Relaxed structures from a DFT study of the aqueous cleavage of the Si-H bond of Si(SiH3)2F-H (a cluster model of silicon) by OH⁻; 3 further explicit waters

They can include metastable forms and fragments. Learned potentials proposed many of the starting structures.

The reactants' complex (1 F, 14 H, 4 O and 3 Si atoms, charge -1, singlet), relaxed in B3LYP-D4 in a continuum of water:
22
pbc="F F F"
F -3.323 0.612 0.882
Si -1.824 0.044 0.396
Si -2.094 -0.411 -1.891
Si -1.441 -1.813 1.779
H -0.96 1.212 0.682
O 2.138 0.343 1.921
O 1.731 1.239 -1.567
O 0.522 -0.698 -0.257
O 2.902 2.338 0.366
H -1.238 0.481 -2.717
H -3.508 -0.21 -2.314
H -1.724 -1.82 -2.186
H -1.043 -2.992 0.966
H -0.366 -1.537 2.767
H -2.676 -2.17 2.531
H 1.579 -0.162 1.302
H 2.239 1.739 -0.78
H 1.089 1.873 -1.918
H 0.972 0.012 -0.814
H 0.695 -1.541 -0.701
H 3.855 2.351 0.197
H 2.475 1.112 1.355

The products' complex (1 F, 14 H, 4 O and 3 Si atoms, charge -1, singlet), relaxed in B3LYP-D4 in a continuum of water:
22
pbc="F F F"
F 2.455 0.177 2.11
Si 1.439 0.137 0.796
Si 1.704 2.279 -0.176
Si 2.348 -1.569 -0.571
H -1.517 -0.015 -1.904
O -0.056 -0.162 1.244
O -2.036 1.559 1.009
O -3.706 -0.636 0.417
O -1.416 -2.282 0.466
H 0.901 2.388 -1.426
H 3.124 2.557 -0.533
H 1.25 3.358 0.747
H 1.576 -1.681 -1.841
H 2.298 -2.896 0.104
H 3.767 -1.299 -0.935
H -1.245 0.941 1.09
H -0.802 0.147 -2.105
H -1.876 2.065 0.198
H -2.982 -1.301 0.397
H -3.225 0.199 0.611
H -1.146 -2.469 -0.445
H -0.854 -1.496 0.748

An intermediate (1 F, 14 H, 4 O and 3 Si atoms, charge -1, singlet), relaxed in B3LYP-D4 in a continuum of water:
22
pbc="F F F"
F -0.515 -1.877 -0.61
Si -0.763 0.04 -0.564
Si -2.152 -0.314 -2.427
Si 1.555 0.096 -0.98
H -1.298 -0.196 0.8
O 0.977 -0.121 3.18
O 0.452 -2.531 1.774
O -1.023 1.806 -0.346
O 0.471 2.325 1.85
H -3.363 -1.109 -2.065
H -2.646 0.945 -3.06
H -1.45 -1.083 -3.495
H 2.104 1.475 -1.139
H 2.345 -0.554 0.104
H 1.889 -0.639 -2.236
H 0.775 -0.898 2.616
H 0.104 -2.345 0.866
H 1.303 -2.97 1.628
H 0.78 0.674 2.637
H -0.775 2.358 -1.102
H 1.309 2.701 1.543
H -0.078 2.219 1.027
